Relaxed structures from a DFT study of an adatom of O on free-standing monolayer WSi2N4

They can include metastable forms and reference structures, such as a clean host or a free molecule. Learned potentials proposed many of the starting structures, and made any amorphous part.

A slab (N144OSi72W36, net moment 2 μB), relaxed in HSE06:
253
Lattice="17.3367 0 0 -8.6683 15.014 0 0 0 23" pbc="T T F"
N 1.443 0.834 6.871
N 4.333 0.834 6.873
N 7.223 0.834 6.872
N 10.113 0.834 6.873
N 13.003 0.834 6.871
N 15.892 0.841 6.85
N 0 3.339 6.869
N 2.889 3.336 6.873
N 5.778 3.336 6.872
N 8.668 3.336 6.872
N 11.558 3.336 6.873
N 14.447 3.339 6.869
N -1.445 5.84 6.87
N 1.445 5.839 6.872
N 4.334 5.839 6.872
N 7.223 5.839 6.872
N 10.112 5.839 6.872
N 13.002 5.839 6.872
N -2.89 8.341 6.871
N -0.001 8.341 6.871
N 2.889 8.341 6.872
N 5.779 8.342 6.873
N 8.667 8.342 6.873
N 11.558 8.341 6.872
N -4.333 10.843 6.87
N -1.445 10.843 6.871
N 1.443 10.843 6.87
N 4.332 10.842 6.869
N 7.223 10.845 6.871
N 10.115 10.842 6.869
N -5.777 13.345 6.869
N -2.889 13.346 6.872
N -0.001 13.346 6.872
N 2.887 13.345 6.869
N 5.773 13.342 6.85
N 8.674 13.342 6.85
Si 7.223 14.18 7.328
Si -0.003 1.669 7.363
Si 2.886 1.667 7.367
Si 5.778 1.668 7.365
Si 8.669 1.668 7.365
Si 11.56 1.667 7.367
Si 14.449 1.669 7.363
Si -1.445 4.171 7.363
Si 1.443 4.17 7.365
Si 4.333 4.17 7.365
Si 7.223 4.171 7.364
Si 10.114 4.17 7.365
Si 13.003 4.17 7.365
Si -2.89 6.673 7.364
Si 0 6.673 7.364
Si 2.889 6.673 7.364
Si 5.779 6.674 7.365
Si 8.668 6.674 7.365
Si 11.558 6.673 7.364
Si -4.334 9.175 7.364
Si -1.445 9.175 7.363
Si 1.444 9.175 7.364
Si 4.334 9.176 7.365
Si 7.223 9.178 7.367
Si 10.113 9.176 7.365
Si -5.779 11.677 7.363
Si -2.89 11.677 7.364
Si 0 11.677 7.364
Si 2.889 11.677 7.363
Si 5.777 11.679 7.363
Si 8.67 11.679 7.363
Si -7.224 14.177 7.363
Si -4.335 14.179 7.365
Si -1.445 14.18 7.364
Si 1.445 14.179 7.365
Si 4.334 14.177 7.363
N 7.223 14.18 9.048
N -0.004 1.676 9.096
N 2.884 1.665 9.101
N 5.777 1.669 9.099
N 8.669 1.669 9.099
N 11.563 1.665 9.101
N 14.451 1.676 9.096
N -1.445 4.174 9.097
N 1.444 4.17 9.098
N 4.334 4.169 9.099
N 7.223 4.171 9.099
N 10.113 4.169 9.099
N 13.003 4.17 9.098
N -2.89 6.674 9.098
N 0 6.674 9.098
N 2.89 6.673 9.099
N 5.78 6.674 9.099
N 8.667 6.674 9.099
N 11.557 6.673 9.099
N -4.334 9.175 9.098
N -1.445 9.175 9.099
N 1.444 9.175 9.098
N 4.334 9.176 9.098
N 7.223 9.181 9.101
N 10.113 9.176 9.098
N -5.776 11.676 9.097
N -2.889 11.677 9.098
N -0.001 11.677 9.098
N 2.886 11.676 9.097
N 5.77 11.677 9.096
N 8.677 11.677 9.096
N -7.219 14.172 9.096
N -4.335 14.179 9.098
N -1.445 14.181 9.099
N 1.445 14.179 9.098
N 4.329 14.172 9.096
W 5.777 0 10.337
W 8.67 0 10.337
W -1.445 2.505 10.339
W 1.439 2.501 10.34
W 4.331 2.501 10.338
W 7.223 2.503 10.337
W 10.115 2.501 10.338
W 13.008 2.501 10.34
W -2.89 5.005 10.337
W -0.001 5.005 10.337
W 2.888 5.003 10.337
W 5.779 5.005 10.337
W 8.668 5.005 10.337
W 11.558 5.003 10.337
W -1.445 7.506 10.337
W 1.446 7.506 10.337
W 4.335 7.508 10.337
W 7.223 7.51 10.338
W 10.112 7.508 10.337
W 13.001 7.506 10.337
W -5.779 10.009 10.337
W -2.89 10.01 10.337
W 0 10.01 10.337
W 2.889 10.009 10.337
W 5.777 10.015 10.34
W 8.67 10.015 10.34
W -7.221 12.51 10.339
W -4.334 12.511 10.337
W -1.445 12.513 10.337
W 1.444 12.511 10.337
W 4.331 12.51 10.339
W 7.223 12.527 10.33
W -5.783 15.01 10.34
W 2.893 15.01 10.34
W 5.792 15.006 10.33
W 8.655 15.006 10.33
N 7.223 14.18 11.445
N -0.011 1.667 11.578
N 2.884 1.665 11.576
N 5.778 1.668 11.575
N 8.669 1.668 11.575
N 11.562 1.665 11.576
N 14.458 1.667 11.578
N -1.445 4.175 11.575
N 1.445 4.172 11.574
N 4.334 4.17 11.575
N 7.223 4.171 11.575
N 10.113 4.17 11.575
N 13.002 4.172 11.574
N -2.89 6.673 11.575
N 0 6.674 11.575
N 2.89 6.672 11.574
N 5.779 6.674 11.575
N 8.667 6.674 11.575
N 11.557 6.672 11.574
N -4.334 9.175 11.575
N -1.445 9.175 11.575
N 1.444 9.175 11.575
N 4.333 9.174 11.574
N 7.223 9.181 11.576
N 10.114 9.174 11.574
N -5.776 11.676 11.575
N -2.889 11.677 11.575
N -0.001 11.677 11.575
N 2.886 11.676 11.575
N 5.774 11.688 11.578
N 8.672 11.688 11.578
N -7.231 14.171 11.578
N -4.333 14.18 11.574
N -1.445 14.181 11.574
N 1.443 14.18 11.574
N 4.341 14.171 11.578
Si -0.035 1.626 13.335
Si 14.481 1.626 13.334
Si 2.874 1.659 13.318
Si 5.774 1.666 13.314
Si 8.672 1.666 13.314
Si 11.572 1.66 13.318
Si -1.445 4.157 13.319
Si 1.436 4.16 13.314
Si 4.33 4.168 13.314
Si 7.223 4.171 13.314
Si 10.117 4.168 13.314
Si 13.01 4.16 13.314
Si -2.889 6.669 13.315
Si -0.001 6.669 13.315
Si 2.888 6.673 13.314
Si 5.779 6.678 13.314
Si 8.668 6.678 13.314
Si 11.558 6.673 13.314
Si -4.338 9.178 13.315
Si -1.445 9.175 13.315
Si 1.447 9.178 13.315
Si 4.339 9.188 13.314
Si 7.223 9.193 13.318
Si 10.108 9.188 13.314
Si -5.791 11.684 13.319
Si -2.893 11.679 13.315
Si 0.003 11.679 13.315
Si 2.901 11.684 13.319
Si 5.798 11.728 13.335
Si 8.649 11.728 13.334
Si -7.277 14.171 13.334
Si -4.348 14.178 13.314
Si -1.445 14.179 13.314
Si 1.458 14.178 13.314
Si 4.387 14.171 13.335
N 1.439 0.831 13.799
N 4.331 0.834 13.797
N 7.223 0.835 13.798
N 10.116 0.834 13.797
N 13.008 0.831 13.799
N 0 3.327 13.789
N 2.888 3.334 13.797
N 5.778 3.336 13.798
N 8.668 3.336 13.798
N 11.559 3.334 13.797
N 14.447 3.327 13.789
N -1.445 5.836 13.799
N 1.445 5.836 13.798
N 4.334 5.838 13.798
N 7.223 5.839 13.798
N 10.112 5.838 13.798
N 13.002 5.836 13.798
N -2.891 8.341 13.799
N 0 8.341 13.799
N 2.892 8.342 13.798
N 5.78 8.344 13.797
N 8.666 8.344 13.797
N 11.555 8.342 13.798
N -4.337 10.845 13.799
N -1.445 10.844 13.799
N 1.447 10.845 13.799
N 4.342 10.848 13.789
N 7.223 10.85 13.799
N 10.105 10.848 13.789
N -2.892 13.348 13.798
N 0.002 13.348 13.798
N -5.787 13.35 13.789
N 2.897 13.35 13.789
N 15.892 0.831 13.865
N 5.781 13.347 13.865
N 8.665 13.347 13.865
Si 7.224 14.18 14.631
O 7.224 14.18 16.15

A slab (N144OSi72W36, charge +2), relaxed in HSE06:
253
Lattice="17.3367 0 0 -8.6683 15.014 0 0 0 23" pbc="T T F"
N 1.443 0.833 6.899
N 4.333 0.835 6.901
N 7.223 0.836 6.897
N 10.114 0.835 6.901
N 13.004 0.833 6.899
N 15.892 0.844 6.871
N 0 3.341 6.894
N 2.889 3.336 6.898
N 5.779 3.337 6.899
N 8.668 3.337 6.899
N 11.558 3.336 6.898
N 14.447 3.341 6.894
N -1.445 5.843 6.893
N 1.445 5.841 6.897
N 4.335 5.84 6.9
N 7.223 5.84 6.897
N 10.112 5.84 6.9
N 13.002 5.841 6.897
N -2.889 8.343 6.897
N -0.001 8.343 6.897
N 2.89 8.342 6.897
N 5.779 8.343 6.901
N 8.667 8.343 6.901
N 11.557 8.342 6.897
N -4.332 10.844 6.897
N -1.445 10.845 6.894
N 1.443 10.844 6.897
N 4.332 10.844 6.898
N 7.223 10.847 6.899
N 10.114 10.844 6.898
N -5.777 13.346 6.896
N -2.889 13.347 6.899
N -0.001 13.347 6.899
N 2.887 13.346 6.896
N 5.772 13.344 6.876
N 8.675 13.344 6.875
Si 7.223 14.183 7.328
Si -0.003 1.672 7.368
Si 2.887 1.669 7.377
Si 5.779 1.669 7.376
Si 8.668 1.669 7.376
Si 11.56 1.669 7.377
Si 14.449 1.672 7.369
Si -1.445 4.176 7.371
Si 1.445 4.173 7.373
Si 4.333 4.171 7.376
Si 7.223 4.172 7.375
Si 10.113 4.171 7.376
Si 13.002 4.173 7.373
Si -2.889 6.675 7.373
Si -0.001 6.675 7.373
Si 2.89 6.675 7.375
Si 5.78 6.674 7.376
Si 8.667 6.674 7.376
Si 11.557 6.675 7.375
Si -4.335 9.176 7.374
Si -1.445 9.177 7.373
Si 1.445 9.176 7.374
Si 4.333 9.176 7.377
Si 7.223 9.179 7.378
Si 10.113 9.176 7.377
Si -5.777 11.678 7.373
Si -2.888 11.678 7.374
Si -0.002 11.678 7.374
Si 2.887 11.678 7.373
Si 5.777 11.68 7.371
Si 8.67 11.68 7.371
Si -7.223 14.178 7.373
Si -4.334 14.18 7.375
Si -1.445 14.182 7.375
Si 1.444 14.18 7.375
Si 4.333 14.178 7.373
N -0.004 1.681 9.113
N 2.878 1.667 9.12
N 5.778 1.669 9.119
N 8.669 1.669 9.119
N 11.569 1.667 9.121
N 14.45 1.681 9.113
N -1.445 4.182 9.114
N 1.445 4.174 9.115
N 4.334 4.169 9.118
N 7.223 4.172 9.119
N 10.113 4.169 9.118
N 13.001 4.174 9.115
N -2.89 6.676 9.116
N 0 6.676 9.116
N 2.891 6.674 9.117
N 5.781 6.675 9.119
N 8.665 6.675 9.119
N 11.556 6.674 9.118
N -4.334 9.175 9.117
N -1.445 9.178 9.118
N 1.444 9.175 9.117
N 4.332 9.175 9.12
N 7.223 9.184 9.12
N 10.115 9.175 9.12
N -5.772 11.675 9.115
N -2.886 11.677 9.118
N -0.004 11.677 9.118
N 2.882 11.675 9.115
N 5.771 11.68 9.118
N 8.675 11.68 9.118
N -7.214 14.167 9.121
N -4.335 14.179 9.117
N -1.445 14.185 9.118
N 1.445 14.179 9.117
N 4.324 14.167 9.121
N 7.223 14.183 9.058
W 14.47 -0.001 10.346
W 17.314 -0.001 10.346
W -1.445 2.517 10.349
W 7.223 12.521 10.349
W 5.772 -0.001 10.354
W 8.675 -0.001 10.354
W 1.438 2.51 10.353
W 4.335 2.498 10.355
W 7.223 2.511 10.355
W 10.112 2.498 10.355
W 13.009 2.51 10.353
W 0.005 5.007 10.351
W 2.891 5.011 10.353
W 5.774 5.002 10.354
W 8.673 5.002 10.354
W 11.556 5.01 10.353
W 14.442 5.007 10.351
W -4.33 7.503 10.353
W -1.445 7.516 10.353
W 1.44 7.503 10.353
W 4.34 7.504 10.354
W 7.223 7.517 10.355
W 10.106 7.505 10.354
W -5.777 10.013 10.353
W -2.897 10.006 10.354
W 0.007 10.006 10.354
W 2.887 10.013 10.353
W 5.773 10.014 10.356
W 8.674 10.014 10.356
W -7.212 12.504 10.356
W -4.326 12.508 10.353
W -1.445 12.523 10.354
W 1.436 12.508 10.353
W 4.323 12.505 10.356
W -5.78 15.008 10.356
W 2.89 15.008 10.357
N 7.223 14.189 11.429
N -0.01 1.672 11.582
N 2.878 1.667 11.588
N 5.778 1.668 11.589
N 8.669 1.668 11.589
N 11.569 1.666 11.588
N 14.456 1.672 11.582
N -1.445 4.181 11.584
N 1.445 4.174 11.586
N 4.333 4.169 11.589
N 7.223 4.172 11.589
N 10.114 4.169 11.589
N 13.002 4.175 11.586
N -2.89 6.675 11.588
N 0 6.675 11.588
N 2.89 6.673 11.588
N 5.78 6.675 11.589
N 8.666 6.675 11.589
N 11.557 6.673 11.588
N -4.335 9.175 11.589
N -1.445 9.177 11.588
N 1.445 9.175 11.589
N 4.33 9.174 11.586
N 7.223 9.185 11.59
N 10.116 9.174 11.586
N -5.772 11.674 11.589
N -2.886 11.677 11.588
N -0.004 11.677 11.588
N 2.882 11.674 11.589
N 5.77 11.69 11.587
N 8.677 11.691 11.587
N -7.222 14.16 11.585
N -4.333 14.179 11.588
N -1.445 14.184 11.589
N 1.443 14.179 11.588
N 4.332 14.161 11.585
Si -0.029 1.632 13.346
Si 14.475 1.632 13.346
Si 2.876 1.662 13.338
Si 5.776 1.667 13.336
Si 8.671 1.667 13.336
Si 11.571 1.662 13.338
Si -1.445 4.16 13.336
Si 1.438 4.163 13.334
Si 4.33 4.169 13.335
Si 7.223 4.172 13.336
Si 10.117 4.169 13.335
Si 13.008 4.163 13.334
Si -2.889 6.67 13.335
Si -0.001 6.67 13.335
Si 2.889 6.674 13.335
Si 5.779 6.677 13.336
Si 8.667 6.677 13.336
Si 11.558 6.674 13.335
Si -4.337 9.177 13.336
Si -1.445 9.176 13.336
Si 1.447 9.177 13.336
Si 4.338 9.185 13.334
Si 7.223 9.191 13.339
Si 10.109 9.185 13.334
Si -5.788 11.683 13.34
Si -2.892 11.679 13.336
Si 0.002 11.679 13.336
Si 2.898 11.683 13.34
Si -4.346 14.179 13.336
Si -1.445 14.181 13.336
Si 1.456 14.179 13.336
Si 5.796 11.724 13.354
Si 8.651 11.724 13.354
Si -7.273 14.17 13.354
Si 4.383 14.17 13.354
N 1.438 0.83 13.801
N 4.33 0.835 13.804
N 7.223 0.836 13.808
N 10.117 0.835 13.804
N 13.009 0.83 13.801
N 15.892 0.823 13.842
N -0.001 3.326 13.792
N 2.887 3.334 13.805
N 5.778 3.337 13.806
N 8.669 3.337 13.806
N 11.56 3.334 13.805
N 14.447 3.326 13.791
N -1.445 5.835 13.806
N 1.444 5.836 13.804
N 4.334 5.839 13.805
N 7.223 5.84 13.809
N 10.113 5.839 13.805
N 13.002 5.836 13.804
N -2.89 8.341 13.806
N 0 8.341 13.806
N 2.892 8.343 13.806
N 5.78 8.345 13.804
N 8.667 8.345 13.804
N 11.555 8.343 13.806
N -4.337 10.845 13.806
N -1.445 10.845 13.809
N 1.447 10.845 13.806
N 4.343 10.849 13.794
N 10.104 10.849 13.794
N 7.223 10.852 13.805
N -2.892 13.348 13.804
N 0.002 13.348 13.804
N -5.788 13.351 13.796
N 2.898 13.351 13.796
N 5.785 13.348 13.865
N 8.662 13.348 13.865
Si 7.224 14.187 14.605
O 7.225 14.252 16.129

A slab (N144OSi72W36, charge -1, net moment 1 μB), relaxed in r2SCAN+rVV10:
253
Lattice="17.354 0 0 -8.677 15.029 0 0 0 23" pbc="T T F"
N 1.452 0.832 6.841
N 15.903 0.832 6.84
N 0 3.347 6.84
N 4.34 0.834 6.859
N 7.231 0.835 6.858
N 10.124 0.835 6.858
N 13.015 0.835 6.858
N 2.892 3.339 6.861
N 5.784 3.34 6.86
N 8.677 3.34 6.858
N 11.571 3.34 6.86
N 14.463 3.339 6.86
N -1.446 5.846 6.858
N 1.447 5.846 6.858
N 4.338 5.844 6.86
N 7.231 5.845 6.857
N 10.124 5.845 6.857
N 13.016 5.844 6.86
N -2.892 8.349 6.858
N 2.893 8.349 6.857
N 5.785 8.349 6.857
N 8.677 8.35 6.857
N 11.569 8.349 6.858
N 0 8.35 6.856
N -4.338 10.854 6.858
N -1.446 10.854 6.855
N 1.446 10.854 6.855
N 4.339 10.854 6.857
N 7.232 10.855 6.86
N 10.123 10.855 6.86
N -5.783 13.358 6.859
N -2.891 13.359 6.857
N 0 13.359 6.855
N 2.892 13.359 6.856
N 5.784 13.358 6.858
N 8.678 13.361 6.861
Si 0 1.67 7.325
Si 2.892 1.668 7.362
Si 5.784 1.67 7.36
Si 8.677 1.67 7.358
Si 11.571 1.67 7.359
Si 14.463 1.668 7.361
Si -1.444 4.175 7.361
Si 1.444 4.175 7.361
Si 4.337 4.173 7.362
Si 7.231 4.175 7.358
Si 10.124 4.175 7.358
Si 13.018 4.173 7.362
Si -2.891 6.679 7.36
Si 0 6.68 7.359
Si 2.892 6.679 7.359
Si 5.785 6.679 7.358
Si 8.677 6.68 7.357
Si 11.57 6.679 7.358
Si -4.338 9.184 7.358
Si -1.446 9.185 7.357
Si 1.446 9.185 7.356
Si 4.339 9.184 7.357
Si 7.231 9.185 7.358
Si 10.123 9.185 7.358
Si -5.784 11.69 7.36
Si -2.892 11.689 7.357
Si 0 11.689 7.356
Si 2.893 11.689 7.356
Si 5.785 11.69 7.359
Si 8.677 11.692 7.362
Si -7.229 14.196 7.362
Si -4.338 14.194 7.36
Si -1.446 14.194 7.357
Si 1.447 14.194 7.357
Si 4.339 14.194 7.358
Si 7.23 14.196 7.36
N 0 1.67 9.043
N 2.895 1.664 9.092
N 5.785 1.669 9.091
N 8.677 1.669 9.088
N 11.569 1.669 9.09
N 14.459 1.665 9.091
N -1.443 4.18 9.091
N 1.443 4.18 9.091
N 4.335 4.172 9.093
N 7.23 4.175 9.089
N 10.124 4.175 9.088
N 13.019 4.172 9.093
N -2.891 6.68 9.09
N 0 6.684 9.089
N 2.891 6.68 9.09
N 5.784 6.679 9.088
N 8.677 6.68 9.088
N 11.57 6.679 9.088
N -4.338 9.185 9.088
N -1.446 9.186 9.087
N 1.446 9.186 9.087
N 4.338 9.185 9.087
N 7.231 9.185 9.088
N 10.123 9.185 9.089
N -5.784 11.69 9.091
N -2.891 11.689 9.088
N 0 11.689 9.087
N 2.891 11.689 9.087
N 5.784 11.69 9.09
N 8.677 11.694 9.093
N -7.225 14.195 9.092
N -4.335 14.192 9.09
N -1.445 14.193 9.088
N 1.445 14.193 9.087
N 4.335 14.192 9.089
N 7.225 14.195 9.09
W 0 0.022 10.336
W 5.786 -0.001 10.34
W 8.677 -0.001 10.339
W 11.568 -0.002 10.339
W -1.427 2.494 10.335
W 1.427 2.494 10.336
W 4.336 2.499 10.344
W 7.231 2.504 10.339
W 10.123 2.504 10.338
W 13.018 2.499 10.343
W -2.886 5.01 10.342
W 0 5.013 10.342
W 2.886 5.01 10.343
W 5.781 5.008 10.34
W 8.677 5.009 10.339
W 11.573 5.008 10.34
W -4.338 7.515 10.338
W -1.446 7.517 10.339
W 1.446 7.516 10.339
W 4.338 7.515 10.338
W 7.23 7.515 10.338
W 10.124 7.515 10.339
W -5.784 10.019 10.339
W -2.892 10.02 10.339
W 0 10.02 10.338
W 2.891 10.02 10.338
W 5.784 10.019 10.338
W 8.677 10.023 10.34
W -7.228 12.53 10.343
W -4.337 12.524 10.34
W -1.445 12.524 10.339
W 1.445 12.524 10.339
W 4.336 12.523 10.339
W 7.227 12.53 10.343
W -5.781 15.027 10.343
W 5.781 15.027 10.342
N 0 1.67 11.47
N 2.884 1.663 11.592
N 5.787 1.669 11.587
N 8.677 1.67 11.588
N 11.567 1.669 11.586
N 14.47 1.663 11.591
N -1.436 4.171 11.59
N 1.436 4.171 11.591
N 4.335 4.173 11.589
N 7.23 4.174 11.588
N 10.124 4.174 11.588
N 13.019 4.172 11.589
N -2.893 6.682 11.586
N 0 6.685 11.587
N 2.893 6.682 11.586
N 5.784 6.679 11.588
N 8.677 6.68 11.588
N 11.57 6.679 11.588
N -4.339 9.184 11.588
N -1.446 9.186 11.589
N 1.446 9.186 11.588
N 4.338 9.184 11.587
N 7.231 9.185 11.588
N 10.123 9.185 11.588
N -5.783 11.688 11.587
N -2.891 11.688 11.589
N 0 11.689 11.589
N 2.891 11.688 11.588
N 5.783 11.687 11.585
N 8.677 11.694 11.589
N -7.229 14.205 11.592
N -4.334 14.191 11.588
N -1.445 14.193 11.589
N 1.445 14.193 11.589
N 4.333 14.191 11.587
N 7.229 14.205 11.591
Si 2.838 1.662 13.343
Si 5.771 1.668 13.324
Si 8.677 1.669 13.323
Si 11.582 1.668 13.323
Si 14.515 1.662 13.342
Si -1.413 4.132 13.341
Si 1.412 4.132 13.342
Si 4.323 4.166 13.327
Si 7.226 4.173 13.323
Si 10.127 4.173 13.323
Si 13.031 4.166 13.327
Si -2.884 6.669 13.323
Si 0 6.666 13.327
Si 2.884 6.669 13.323
Si 5.781 6.677 13.323
Si 8.677 6.68 13.323
Si 11.573 6.677 13.323
Si -4.338 9.185 13.323
Si -1.446 9.181 13.324
Si 1.445 9.181 13.324
Si 4.338 9.185 13.323
Si 7.231 9.189 13.323
Si 10.123 9.189 13.323
Si -5.79 11.702 13.324
Si -2.895 11.692 13.325
Si 0 11.689 13.324
Si 2.895 11.692 13.324
Si 5.789 11.702 13.322
Si 8.677 11.707 13.327
Si -7.251 14.245 13.343
Si -4.35 14.201 13.329
Si -1.45 14.196 13.325
Si 1.449 14.196 13.324
Si 4.35 14.201 13.327
Si 7.251 14.245 13.342
N 4.331 0.84 13.805
N 7.228 0.837 13.815
N 10.125 0.837 13.814
N 13.023 0.84 13.803
N 2.887 3.337 13.817
N 5.781 3.34 13.814
N 8.677 3.341 13.815
N 11.572 3.34 13.814
N 14.467 3.337 13.816
N -1.446 5.836 13.803
N 1.446 5.836 13.804
N 4.337 5.842 13.814
N 7.23 5.844 13.816
N 10.124 5.844 13.816
N 13.017 5.842 13.814
N -2.893 8.347 13.815
N 0 8.346 13.816
N 2.893 8.347 13.814
N 5.785 8.349 13.815
N 11.569 8.349 13.816
N 8.677 8.35 13.816
N -4.341 10.856 13.815
N -1.447 10.854 13.817
N 1.447 10.854 13.817
N 4.341 10.856 13.814
N 7.232 10.857 13.813
N 10.121 10.857 13.814
N -5.793 13.364 13.804
N -2.895 13.361 13.817
N 0 13.36 13.817
N 2.895 13.361 13.816
N 5.792 13.364 13.803
N 8.677 13.366 13.816
N 1.446 0.835 13.885
N 15.907 0.836 13.883
N -0.001 3.341 13.883
Si -0.001 1.671 14.631
O -0.003 1.675 16.16

A slab (N144OSi72W36, charge -1, net moment 1 μB), relaxed in HSE06:
253
Lattice="17.3367 0 0 -8.6683 15.014 0 0 0 23" pbc="T T F"
N 1.451 0.831 6.846
N 15.886 0.831 6.846
N 0 3.343 6.846
N 4.336 0.834 6.865
N 7.224 0.835 6.865
N 10.113 0.835 6.865
N 13.001 0.834 6.865
N 2.888 3.336 6.867
N 5.778 3.337 6.867
N 8.668 3.337 6.865
N 11.559 3.337 6.867
N 14.448 3.336 6.867
N -1.445 5.84 6.865
N 1.445 5.84 6.865
N 4.334 5.838 6.867
N 7.223 5.839 6.865
N 10.113 5.839 6.865
N 13.003 5.838 6.867
N -2.89 8.341 6.865
N 0 8.342 6.863
N 2.89 8.341 6.865
N 5.779 8.341 6.865
N 8.668 8.341 6.864
N 11.557 8.341 6.865
N -4.335 10.843 6.865
N -1.445 10.844 6.863
N 1.445 10.844 6.863
N 4.335 10.843 6.865
N 7.224 10.845 6.867
N 10.112 10.845 6.867
N -5.778 13.345 6.865
N -2.889 13.345 6.863
N 0 13.346 6.863
N 2.889 13.345 6.863
N 5.778 13.345 6.865
N 8.668 13.347 6.867
Si 0 1.668 7.33
Si 2.888 1.666 7.367
Si 5.778 1.668 7.367
Si 8.668 1.668 7.365
Si 11.559 1.668 7.367
Si 14.448 1.666 7.367
Si -1.442 4.171 7.367
Si 1.442 4.171 7.367
Si 4.332 4.169 7.37
Si 7.223 4.171 7.366
Si 10.114 4.171 7.366
Si 13.005 4.169 7.37
Si -2.889 6.673 7.367
Si 0 6.674 7.366
Si 2.889 6.673 7.367
Si 5.778 6.672 7.366
Si 8.668 6.673 7.365
Si 11.558 6.672 7.366
Si -4.334 9.175 7.365
Si -1.445 9.175 7.364
Si 1.445 9.175 7.364
Si 4.334 9.175 7.365
Si 7.224 9.176 7.366
Si 10.113 9.176 7.366
Si -5.779 11.679 7.367
Si -2.889 11.678 7.364
Si 0 11.678 7.364
Si 2.889 11.678 7.364
Si 5.779 11.679 7.367
Si 8.668 11.681 7.37
Si -7.222 14.182 7.367
Si -4.334 14.18 7.366
Si -1.445 14.18 7.364
Si 1.445 14.18 7.364
Si 4.334 14.18 7.366
Si 7.222 14.182 7.367
N 0 1.668 9.047
N 2.893 1.662 9.097
N 5.779 1.667 9.097
N 8.668 1.668 9.095
N 11.558 1.667 9.097
N 14.444 1.662 9.097
N -1.441 4.177 9.097
N 1.441 4.177 9.097
N 4.329 4.168 9.1
N 7.223 4.171 9.096
N 10.114 4.171 9.096
N 13.007 4.168 9.1
N -2.888 6.673 9.097
N 0 6.678 9.096
N 2.888 6.673 9.097
N 5.778 6.672 9.096
N 8.668 6.673 9.095
N 11.558 6.672 9.096
N -4.334 9.175 9.095
N -1.445 9.177 9.094
N 1.445 9.177 9.094
N 4.334 9.175 9.095
N 7.224 9.176 9.096
N 10.112 9.176 9.096
N -5.778 11.678 9.097
N -2.888 11.677 9.094
N 0 11.678 9.094
N 2.888 11.677 9.094
N 5.778 11.678 9.097
N 8.668 11.683 9.1
N -7.216 14.18 9.097
N -4.33 14.178 9.096
N -1.443 14.179 9.094
N 1.443 14.179 9.094
N 4.33 14.178 9.096
N 7.216 14.18 9.097
W 0 0.02 10.332
W 5.781 -0.001 10.338
W 8.668 -0.001 10.337
W 11.556 -0.001 10.338
W -1.427 2.492 10.332
W 1.427 2.492 10.332
W 4.331 2.497 10.342
W 7.224 2.502 10.337
W 10.113 2.502 10.337
W 13.005 2.497 10.341
W -2.883 5.005 10.341
W 0 5.01 10.341
W 2.883 5.005 10.341
W 5.775 5.003 10.339
W 8.668 5.004 10.338
W 11.561 5.003 10.339
W -4.334 7.507 10.337
W -1.444 7.51 10.338
W 1.444 7.509 10.338
W 4.334 7.507 10.337
W 7.223 7.507 10.338
W 10.113 7.507 10.338
W -5.779 10.01 10.337
W -2.889 10.01 10.337
W 0 10.01 10.337
W 2.889 10.01 10.337
W 5.779 10.01 10.337
W 8.668 10.014 10.339
W -7.22 12.517 10.342
W -4.332 12.511 10.338
W -1.444 12.511 10.337
W 1.444 12.511 10.337
W 4.332 12.511 10.338
W 7.22 12.517 10.341
W -5.775 15.012 10.341
W 5.775 15.012 10.341
N 0 1.668 11.452
N 2.881 1.66 11.581
N 5.781 1.667 11.576
N 8.668 1.668 11.578
N 11.555 1.667 11.576
N 14.455 1.66 11.581
N -1.434 4.168 11.581
N 1.433 4.168 11.581
N 4.33 4.168 11.579
N 7.223 4.17 11.579
N 10.114 4.17 11.579
N 13.007 4.168 11.579
N -2.89 6.676 11.576
N 0 6.679 11.577
N 2.89 6.676 11.576
N 5.778 6.673 11.579
N 8.668 6.673 11.579
N 11.558 6.673 11.579
N -4.334 9.175 11.578
N -1.445 9.177 11.579
N 1.445 9.177 11.579
N 4.334 9.175 11.578
N 7.224 9.176 11.579
N 10.113 9.176 11.579
N -5.777 11.676 11.576
N -2.888 11.677 11.579
N 0 11.678 11.579
N 2.888 11.677 11.579
N 5.777 11.676 11.576
N 8.668 11.683 11.579
N -7.221 14.191 11.581
N -4.329 14.177 11.577
N -1.443 14.179 11.579
N 1.443 14.179 11.579
N 4.329 14.177 11.577
N 7.221 14.191 11.581
Si 2.836 1.66 13.333
Si 5.766 1.667 13.313
Si 8.668 1.668 13.313
Si 11.571 1.667 13.313
Si 14.501 1.66 13.334
Si -1.411 4.128 13.333
Si 1.411 4.128 13.333
Si 4.319 4.162 13.317
Si 7.219 4.169 13.313
Si 10.117 4.169 13.313
Si 13.018 4.162 13.317
Si -2.881 6.663 13.313
Si 0 6.66 13.317
Si 2.881 6.663 13.313
Si 5.775 6.671 13.313
Si 8.668 6.673 13.313
Si 11.562 6.671 13.313
Si -4.334 9.176 13.313
Si -1.444 9.172 13.314
Si 1.444 9.172 13.314
Si 4.334 9.176 13.313
Si 7.224 9.18 13.313
Si 10.113 9.18 13.313
Si -5.784 11.69 13.313
Si -2.892 11.68 13.314
Si 0 11.678 13.314
Si 2.892 11.68 13.314
Si 5.784 11.69 13.313
Si 8.668 11.695 13.317
Si -7.243 14.231 13.333
Si -4.346 14.187 13.317
Si -1.448 14.181 13.314
Si 1.448 14.181 13.314
Si 4.346 14.187 13.317
Si 7.243 14.231 13.333
N 4.326 0.839 13.794
N 7.221 0.836 13.805
N 10.116 0.836 13.805
N 13.01 0.839 13.794
N 2.884 3.333 13.805
N 5.776 3.337 13.804
N 8.668 3.337 13.806
N 11.561 3.337 13.804
N 14.453 3.333 13.806
N -1.445 5.83 13.794
N 1.445 5.83 13.794
N 4.333 5.836 13.804
N 7.223 5.839 13.806
N 10.114 5.839 13.806
N 13.004 5.836 13.804
N -2.89 8.338 13.805
N 0 8.338 13.806
N 2.89 8.338 13.805
N 5.779 8.341 13.806
N 8.668 8.342 13.806
N 11.557 8.341 13.806
N -4.337 10.845 13.805
N -1.446 10.843 13.807
N 1.446 10.843 13.807
N 4.337 10.845 13.805
N 7.225 10.846 13.804
N 10.111 10.846 13.804
N -2.892 13.348 13.806
N 0 13.347 13.807
N 2.892 13.348 13.806
N -5.787 13.351 13.794
N 5.787 13.351 13.794
N 8.668 13.352 13.805
N 1.444 0.835 13.877
N 15.892 0.835 13.877
N 0 3.336 13.877
Si 0 1.669 14.629
O 0.001 1.669 16.154
